Relaxed surfaces of La2Ni3 (Cmce)

Miller indices refer to the conventional cell with roughly a = 5.1 Å, b = 9.7 Å, c = 7.9 Å. A slab's termination, or an adsorbate's site, needn't be the most stable one. Unless it was free, the lattice is the bulk crystal's, which may come from another functional.

A (010) slab (12 La and 18 Ni atoms), relaxed in r2SCAN:
30
Lattice="4.962 0 0 0 7.9458 0 0 0 28.2162" pbc="T T F"
La 2.481 4.386 7.788
La 0 7.533 7.788
Ni 1.24 1.986 8.712
Ni 3.721 1.986 8.712
Ni 0 3.982 9.331
Ni 2.481 7.937 9.331
Ni 1.24 5.959 9.965
Ni 3.721 5.959 9.965
La 0 0.708 10.904
La 2.481 3.265 10.904
La 0 4.761 12.628
La 2.481 7.158 12.628
Ni 1.24 1.986 13.269
Ni 3.721 1.986 13.269
Ni 0 0 14.108
Ni 2.481 3.973 14.108
Ni 1.24 5.959 14.948
Ni 3.721 5.959 14.948
La 2.481 0.788 15.589
La 0 3.185 15.589
La 2.481 4.681 17.313
La 0 7.238 17.313
Ni 1.24 1.986 18.251
Ni 3.721 1.986 18.251
Ni 2.481 0.009 18.885
Ni 0 3.964 18.885
Ni 1.24 5.959 19.505
Ni 3.721 5.959 19.505
La 0 0.413 20.428
La 2.481 3.56 20.428

A (131) slab (20 La and 30 Ni atoms), relaxed in r2SCAN:
50
Lattice="8.8604 0 0 4.1682 8.3895 0 0 0 27.1948" pbc="T T F"
La 1.155 0.562 7.815
La 8.101 4.801 7.995
Ni 3.903 3.298 8.304
Ni 8.846 7.471 8.269
La 6.142 1.644 8.584
La 11.575 5.886 8.653
Ni 5.576 4.931 8.82
Ni 3.341 1.017 8.895
Ni 1.623 2.861 9.072
Ni 6.675 7.046 9.245
Ni 8.387 2.267 10.134
Ni 4.625 6.507 10.41
La 3.813 3.434 10.905
Ni 9.76 4.269 10.874
La 9.158 7.536 10.903
Ni 11.98 8.352 10.854
La 1.668 0.585 11.239
La 7.017 4.736 11.344
Ni 6.326 1.797 11.596
Ni 11.399 5.999 11.666
Ni 4.238 1.332 12.973
Ni 9.377 5.521 13.036
La 8.639 2.578 13.135
La 4.886 6.594 13.481
Ni 5.74 3.206 13.597
Ni 7.824 7.401 13.597
La 10.763 8.208 13.714
La 2.842 3.834 14.06
Ni 2.104 0.891 14.158
Ni 7.243 5.08 14.222
Ni 8.942 0.413 15.529
Ni 5.155 4.615 15.598
La 4.464 1.677 15.851
La 9.813 5.828 15.955
Ni 1.72 2.143 16.321
La 7.668 2.979 16.29
Ni 3.669 6.45 16.341
La 6.491 7.266 16.292
Ni 11.024 8.295 16.785
Ni 3.094 4.145 17.06
Ni 8.974 7.756 17.95
Ni 9.858 3.551 18.123
Ni 8.14 5.395 18.299
Ni 5.905 1.481 18.375
La 8.766 0.527 18.542
La 5.339 4.768 18.611
Ni 7.577 3.115 18.891
Ni 6.803 7.331 18.925
La 3.38 1.611 19.2
La 10.326 5.851 19.38
